Relaxed structures from a DFT study of a free-standing 0.43 nm thick (100) film of NiAl (Pm-3m); 3 atomic layers, both faces Al-terminated

They can include metastable forms, forms that only their symmetry keeps from distorting, and reference structures, such as a clean host or a free molecule. Many lattices were held, and may come from another functional.

A film (2 Al and 1 Ni atoms), relaxed in PBEsol:
3
Lattice="2.8616 0 0 0 2.8616 0 0 0 17.9" pbc="T T F"
Al 1.431 1.431 7.541
Ni 0 0 8.95
Al 1.431 1.431 10.359

A film (2 Al and 1 Ni atoms), relaxed in r2SCAN:
3
Lattice="2.8616 0 0 0 2.8616 0 0 0 17.9" pbc="T T F"
Al 1.431 1.431 7.537
Ni 0 0 8.95
Al 1.431 1.431 10.363
